Relaxed surfaces of Sc3InO2 (Pmmn)

Miller indices refer to the conventional cell with roughly a = 3.5 Å, b = 10.7 Å, c = 5.8 Å. A slab's termination, or an adsorbate's site, needn't be the most stable one. Unless it was free, the lattice is the bulk crystal's, which may come from another functional.

A (001) slab (4 In, 8 O and 12 Sc atoms), relaxed in RPBE:
24
Lattice="3.5602 0 0 0 10.8178 0 0 0 25.1907" pbc="T T F"
In 2.67 8.113 7.523
Sc 0.89 5.727 8.369
Sc 0.89 10.5 8.369
O 2.67 0.69 8.869
Sc 2.67 2.704 8.916
O 2.67 4.719 8.869
O 0.89 6.116 10.404
O 0.89 10.111 10.404
Sc 0.89 8.113 10.805
Sc 2.67 0.173 11.001
Sc 2.67 5.236 11.001
In 0.89 2.704 11.833
In 2.67 8.113 13.357
Sc 0.89 5.581 14.19
Sc 0.89 10.645 14.19
Sc 2.67 2.704 14.386
O 2.67 0.707 14.787
O 2.67 4.702 14.787
O 0.89 6.099 16.322
Sc 0.89 8.113 16.275
O 0.89 10.128 16.322
Sc 2.67 0.318 16.821
Sc 2.67 5.091 16.821
In 0.89 2.704 17.668

A (001) slab with H added as an adsorbate (1 H, 8 In, 16 O and 24 Sc atoms), relaxed in RPBE with the first 30 atoms held:
49
Lattice="7.1205 0 0 0 10.8178 0 0 0 25.1907" pbc="T T F"
In 2.67 8.113 6.273
In 6.23 8.113 6.273
Sc 0.89 5.727 7.119
Sc 4.45 5.727 7.119
Sc 0.89 10.5 7.119
Sc 4.45 10.5 7.119
O 2.67 0.69 7.619
O 6.23 0.69 7.619
O 2.67 4.719 7.619
O 6.23 4.719 7.619
Sc 2.67 2.704 7.666
Sc 6.23 2.704 7.666
O 0.89 6.116 9.154
O 4.45 6.116 9.154
O 0.89 10.111 9.154
O 4.45 10.111 9.154
Sc 0.89 8.113 9.555
Sc 4.45 8.113 9.555
Sc 2.67 0.173 9.751
Sc 6.23 0.173 9.751
Sc 2.67 5.236 9.751
Sc 6.23 5.236 9.751
In 0.89 2.704 10.583
In 4.45 2.704 10.583
In 2.67 8.113 12.107
In 6.23 8.113 12.107
Sc 0.89 5.581 12.94
Sc 4.45 5.581 12.94
Sc 0.89 10.645 12.94
Sc 4.45 10.645 12.94
Sc 6.23 2.704 13.03
Sc 2.67 2.705 13.21
O 2.67 0.68 13.546
O 6.23 0.74 13.499
O 2.67 4.73 13.547
O 6.23 4.668 13.498
Sc 0.827 8.113 15.04
Sc 4.514 8.113 15.04
O 0.809 6.079 15.067
O 4.531 6.079 15.066
O 0.81 10.148 15.066
O 4.53 10.149 15.066
Sc 6.231 0.497 15.539
Sc 6.23 4.909 15.539
Sc 2.67 0.179 15.568
Sc 2.67 5.231 15.568
H 6.231 8.12 16.162
In 1.093 2.704 16.411
In 4.248 2.704 16.41

A (001) slab with OH added as an adsorbate (1 H, 8 In, 17 O and 24 Sc atoms), relaxed in RPBE with the first 30 atoms held:
50
Lattice="7.1205 0 0 0 10.8178 0 0 0 25.1907" pbc="T T F"
In 2.67 8.113 6.273
In 6.23 8.113 6.273
Sc 0.89 5.727 7.119
Sc 4.45 5.727 7.119
Sc 0.89 10.5 7.119
Sc 4.45 10.5 7.119
O 2.67 0.69 7.619
O 6.23 0.69 7.619
O 2.67 4.719 7.619
O 6.23 4.719 7.619
Sc 2.67 2.704 7.666
Sc 6.23 2.704 7.666
O 0.89 6.116 9.154
O 4.45 6.116 9.154
O 0.89 10.111 9.154
O 4.45 10.111 9.154
Sc 0.89 8.113 9.555
Sc 4.45 8.113 9.555
Sc 2.67 0.173 9.751
Sc 6.23 0.173 9.751
Sc 2.67 5.236 9.751
Sc 6.23 5.236 9.751
In 0.89 2.704 10.583
In 4.45 2.704 10.583
In 2.67 8.113 12.107
In 6.23 8.113 12.107
Sc 0.89 5.581 12.94
Sc 4.45 5.581 12.94
Sc 0.89 10.645 12.94
Sc 4.45 10.645 12.94
Sc 6.23 2.705 13.025
Sc 2.67 2.705 13.189
O 2.67 0.685 13.534
O 6.23 0.741 13.493
O 2.67 4.723 13.534
O 6.23 4.668 13.493
O 0.823 6.074 15.044
O 4.517 6.074 15.044
O 0.823 10.154 15.046
O 4.517 10.154 15.046
Sc 0.826 8.114 15.147
Sc 4.514 8.114 15.147
Sc 6.23 0.5 15.529
Sc 6.23 4.91 15.529
Sc 2.67 0.201 15.562
Sc 2.67 5.209 15.562
In 1.081 2.706 16.416
In 4.259 2.706 16.416
O 6.23 8.111 16.436
H 6.23 8.114 17.407

A (001) slab (8 In, 16 O and 24 Sc atoms), relaxed in RPBE with the first 30 atoms held:
48
Lattice="7.1205 0 0 0 10.8178 0 0 0 25.1907" pbc="T T F"
In 2.67 8.113 6.273
In 6.23 8.113 6.273
Sc 0.89 5.727 7.119
Sc 4.45 5.727 7.119
Sc 0.89 10.5 7.119
Sc 4.45 10.5 7.119
O 2.67 0.69 7.619
O 6.23 0.69 7.619
O 2.67 4.719 7.619
O 6.23 4.719 7.619
Sc 2.67 2.704 7.666
Sc 6.23 2.704 7.666
O 0.89 6.116 9.154
O 4.45 6.116 9.154
O 0.89 10.111 9.154
O 4.45 10.111 9.154
Sc 0.89 8.113 9.555
Sc 4.45 8.113 9.555
Sc 2.67 0.173 9.751
Sc 6.23 0.173 9.751
Sc 2.67 5.236 9.751
Sc 6.23 5.236 9.751
In 0.89 2.704 10.583
In 4.45 2.704 10.583
In 2.67 8.113 12.107
In 6.23 8.113 12.107
Sc 0.89 5.581 12.94
Sc 4.45 5.581 12.94
Sc 0.89 10.645 12.94
Sc 4.45 10.645 12.94
Sc 6.23 2.705 13.086
Sc 2.67 2.705 13.165
O 2.67 0.697 13.549
O 6.23 0.723 13.531
O 2.67 4.712 13.549
O 6.23 4.686 13.531
Sc 0.869 8.114 14.983
Sc 4.472 8.114 14.983
O 0.859 6.097 15.081
O 4.482 6.097 15.081
O 0.858 10.13 15.083
O 4.482 10.13 15.083
Sc 2.67 0.253 15.576
Sc 6.23 0.387 15.567
Sc 6.23 5.024 15.567
Sc 2.67 5.157 15.576
In 1.005 2.706 16.425
In 4.336 2.706 16.425

A (001) slab (4 In, 8 O and 12 Sc atoms), relaxed in r2SCAN:
24
Lattice="3.5082 0 0 0 10.6298 0 0 0 25.0457" pbc="T T F"
In 2.631 7.972 7.574
Sc 0.877 5.63 8.345
Sc 0.877 10.315 8.345
Sc 2.631 2.657 8.786
O 2.631 0.672 8.875
O 2.631 4.643 8.875
O 0.877 5.993 10.369
O 0.877 9.952 10.369
Sc 0.877 7.972 10.76
Sc 2.631 0.204 10.947
Sc 2.631 5.111 10.947
In 0.877 2.657 11.783
In 2.631 7.972 13.262
Sc 0.877 5.518 14.098
Sc 0.877 10.426 14.098
Sc 2.631 2.657 14.285
O 2.631 0.678 14.677
O 2.631 4.637 14.677
O 0.877 5.987 16.171
O 0.877 9.958 16.171
Sc 0.877 7.972 16.259
Sc 2.631 0.315 16.701
Sc 2.631 5 16.701
In 0.877 2.657 17.471

A (001) slab with InSc3 beyond the crystal's formula (8 In, 14 O and 24 Sc atoms), relaxed in r2SCAN:
46
Lattice="7.0163 0 0 0 10.6298 0 0 0 25.0457" pbc="T T F"
In 2.875 8.145 7.705
In 5.905 8.145 7.659
Sc 0.878 5.922 8.347
Sc 4.397 5.626 8.361
Sc 0.875 10.287 8.409
Sc 4.414 10.588 8.528
O 2.562 4.78 8.847
Sc 2.569 2.78 8.946
O 6.223 4.766 8.854
O 2.532 0.772 9.013
Sc 6.227 2.772 8.955
O 6.271 0.774 9.053
O 4.404 6.101 10.334
O 0.871 6.254 10.343
O 4.4 10.138 10.551
Sc 4.398 8.101 10.705
Sc 0.892 8.175 10.901
Sc 2.586 0.265 11.015
Sc 2.615 5.322 10.951
Sc 6.169 5.282 10.969
Sc 6.188 0.301 11.103
In 0.939 2.835 11.782
In 4.316 2.816 11.766
In 2.7 7.814 13.28
In 6.077 7.795 13.264
Sc 0.828 10.329 13.942
Sc 4.43 10.365 14.031
Sc 6.124 2.455 14.145
Sc 0.847 5.348 14.077
Sc 4.401 5.308 14.094
Sc 2.619 2.528 14.341
O 2.617 0.491 14.495
O 6.146 4.375 14.703
O 2.612 4.529 14.712
O 0.745 9.855 15.992
O 4.484 9.858 16.032
Sc 4.447 7.85 16.1
Sc 0.789 7.858 16.09
O 0.793 5.864 16.192
O 4.454 5.85 16.199
Sc 2.602 0.042 16.518
Sc 6.141 0.343 16.637
Sc 6.138 4.708 16.698
Sc 2.619 5.003 16.684
In 4.141 2.485 17.341
In 1.112 2.485 17.386

A (001) slab with InSc3 beyond the crystal's formula (8 In, 14 O and 24 Sc atoms), relaxed in r2SCAN:
46
Lattice="3.5082 0 0 0 21.2596 0 0 0 25.0457" pbc="T T F"
In 2.631 8.019 7.607
In 2.631 18.765 7.815
Sc 0.877 5.656 8.356
Sc 0.877 10.37 8.359
Sc 0.877 16.329 8.371
Sc 0.877 21.072 8.468
Sc 2.631 13.358 8.802
O 2.631 4.67 8.877
O 2.631 11.367 8.885
O 2.631 15.343 8.878
Sc 2.631 2.679 9.028
O 2.631 0.695 9.151
O 0.877 6.053 10.357
O 0.877 10.018 10.392
O 0.877 16.721 10.374
Sc 0.877 8.029 10.755
Sc 0.877 18.702 10.763
Sc 2.631 10.912 10.949
Sc 2.631 5.193 10.974
Sc 2.631 15.832 10.959
Sc 2.631 0.124 11.134
In 0.877 2.703 11.818
In 0.877 13.362 11.783
In 2.631 18.557 13.228
In 2.631 7.898 13.263
Sc 0.877 21.136 13.912
Sc 0.877 5.428 14.087
Sc 0.877 10.348 14.096
Sc 0.877 16.067 14.072
Sc 2.631 2.557 14.283
Sc 2.631 13.23 14.291
O 2.631 4.539 14.671
O 2.631 11.242 14.654
O 2.631 15.207 14.688
O 0.877 20.564 15.895
Sc 0.877 18.581 16.018
O 0.877 5.917 16.167
Sc 0.877 7.902 16.244
O 0.877 9.892 16.16
O 0.877 16.589 16.169
Sc 2.631 0.187 16.578
Sc 2.631 4.931 16.675
Sc 2.631 10.889 16.687
Sc 2.631 15.603 16.689
In 0.877 2.495 17.23
In 0.877 13.241 17.439

A (001) slab with In2 beyond the crystal's formula (10 In, 16 O and 24 Sc atoms), relaxed in r2SCAN:
50
Lattice="3.5082 0 0 0 21.2596 0 0 0 27.8953" pbc="T T F"
In 0.877 2.624 7.273
In 2.631 7.905 9.048
In 2.631 18.594 9.08
Sc 2.631 2.627 9.503
Sc 0.877 5.466 9.622
Sc 0.877 21.079 9.613
Sc 0.877 10.289 9.792
Sc 0.877 16.179 9.81
O 2.631 0.768 10.231
O 2.631 4.493 10.221
O 2.631 11.26 10.33
O 2.631 15.234 10.367
Sc 2.631 13.247 10.528
O 0.877 5.808 11.727
O 0.877 20.712 11.687
O 0.877 9.813 11.772
O 0.877 16.666 11.784
Sc 0.877 18.704 11.986
Sc 0.877 7.803 12.095
Sc 2.631 4.851 12.228
Sc 2.631 0.355 12.257
Sc 2.631 10.649 12.411
Sc 2.631 15.866 12.454
In 0.877 13.248 13.262
In 0.877 2.618 13.458
In 2.631 18.642 14.437
In 2.631 8.012 14.633
Sc 0.877 5.394 15.441
Sc 0.877 10.611 15.484
Sc 0.877 20.904 15.639
Sc 0.877 16.409 15.668
Sc 2.631 13.457 15.801
Sc 2.631 2.556 15.909
O 2.631 4.593 16.112
O 2.631 11.447 16.123
O 2.631 0.547 16.208
O 2.631 15.451 16.168
Sc 0.877 8.012 17.367
O 0.877 6.025 17.528
O 0.877 10 17.565
O 0.877 16.766 17.674
O 0.877 20.492 17.664
Sc 2.631 5.08 18.086
Sc 2.631 10.971 18.103
Sc 2.631 0.181 18.282
Sc 2.631 15.794 18.273
Sc 0.877 18.633 18.392
In 0.877 2.666 18.815
In 0.877 13.355 18.847
In 2.631 18.636 20.623

A (001) slab with Sc6O4 beyond the crystal's formula (6 In, 16 O and 24 Sc atoms), relaxed in r2SCAN:
46
Lattice="7.0163 0 0 0 10.6298 0 0 0 25.0457" pbc="T T F"
In 6.123 7.972 7.714
Sc 4.465 5.636 8.373
Sc 0.791 5.656 8.379
Sc 0.791 10.289 8.379
Sc 4.465 10.308 8.373
O 2.623 0.595 8.719
Sc 2.622 2.657 8.723
O 2.623 4.72 8.719
O 6.14 0.658 8.921
Sc 6.14 2.657 8.903
O 6.14 4.657 8.921
O 0.888 6.001 10.371
O 4.367 5.998 10.362
O 0.888 9.944 10.371
O 4.367 9.946 10.362
Sc 0.833 7.972 10.811
Sc 4.425 7.972 10.793
Sc 2.63 0.201 10.919
Sc 2.63 5.114 10.919
Sc 6.132 0.156 11.01
Sc 6.132 5.159 11.01
In 0.891 2.657 11.725
In 4.371 2.657 11.755
In 2.645 7.972 13.291
In 6.125 7.972 13.321
Sc 0.884 5.471 14.036
Sc 0.884 10.474 14.036
Sc 4.386 5.516 14.127
Sc 4.386 10.429 14.127
Sc 6.184 2.657 14.235
Sc 2.591 2.657 14.253
O 2.649 0.683 14.684
O 6.128 0.686 14.674
O 2.649 4.632 14.684
O 6.128 4.629 14.674
O 0.877 5.973 16.125
Sc 0.877 7.972 16.143
O 0.877 9.972 16.125
O 4.393 5.91 16.327
Sc 4.394 7.972 16.322
O 4.393 10.035 16.327
Sc 2.552 0.322 16.673
Sc 6.226 0.341 16.666
Sc 2.552 4.993 16.673
Sc 6.226 4.974 16.666
In 0.893 2.657 17.331
